Relaxed surfaces of CuHg2GaSe4 (I-42m)

Miller indices refer to the conventional cell with roughly a = 5.9 Å, c = 12.0 Å. A slab's termination, or an adsorbate's site, needn't be the most stable one. Unless it was free, the lattice is the bulk crystal's, which may come from another functional.

A (101) slab (4 Cu, 4 Ga, 8 Hg and 16 Se atoms), relaxed in RPBE with the first 14 atoms held:
32
Lattice="5.9908 0 0 0 13.6654 0 0 0 24.9088" pbc="T T F"
Se 4.488 3.663 10.529
Se 1.492 10.495 10.529
Hg 0 1.447 11.108
Hg 2.995 8.279 11.108
Se 1.503 6.059 11.697
Se 4.498 12.892 11.697
Cu 2.995 4.206 12.454
Cu 0 11.039 12.454
Se 1.503 2.354 13.211
Se 4.498 9.187 13.211
Hg 2.995 0.133 13.801
Hg 0 6.966 13.801
Se 4.488 4.75 14.38
Se 1.492 11.583 14.38
Se 0.846 4.959 7.547
Se 4.147 11.775 7.673
Cu 5.905 13.127 8.237
Hg 2.779 3.914 8.68
Hg 5.541 9.822 8.802
Se 1.655 0.724 9.025
Se 4.439 7.428 8.969
Ga 5.975 5.639 9.722
Ga 2.943 12.424 9.752
Ga 5.938 2.821 15.157
Ga 2.98 9.606 15.187
Se 4.65 0.856 15.884
Se 1.443 7.818 15.94
Hg 2.545 5.423 16.107
Hg 5.775 11.331 16.229
Cu 2.91 2.119 16.671
Se 1.151 3.471 17.236
Se 3.841 10.287 17.362

A (101) slab with H2O added as an adsorbate (4 Cu, 4 Ga, 2 H, 8 Hg, 1 O and 16 Se atoms), relaxed in RPBE with the first 23 atoms held:
35
Lattice="5.9908 0 0 0 13.6654 0 0 0 24.9088" pbc="T T F"
Se 0.846 4.959 6.297
Se 4.147 11.775 6.423
Cu 5.905 13.127 6.987
Hg 2.779 3.914 7.43
Hg 5.541 9.822 7.551
Se 4.439 7.428 7.719
Se 1.655 0.724 7.775
Ga 5.975 5.639 8.472
Ga 2.943 12.424 8.502
Se 4.488 3.663 9.279
Se 1.492 10.495 9.279
Hg 0 1.447 9.858
Hg 2.995 8.279 9.858
Se 1.503 6.059 10.447
Se 4.498 12.892 10.447
Cu 2.995 4.206 11.204
Cu 0 11.039 11.204
Se 1.503 2.354 11.961
Se 4.498 9.187 11.961
Hg 2.995 0.133 12.551
Hg 0 6.966 12.551
Se 4.488 4.75 13.13
Se 1.492 11.583 13.13
Ga 5.951 2.841 13.912
Ga 2.965 9.599 13.919
Se 4.656 0.868 14.634
Se 1.437 7.819 14.673
Hg 2.639 5.453 14.954
Hg 5.782 11.306 14.984
Cu 2.923 2.14 15.429
Se 1.16 3.491 15.993
Se 3.837 10.262 16.111
H 4.336 7.518 16.858
H 5.142 6.232 17.113
O 4.231 6.566 17.05
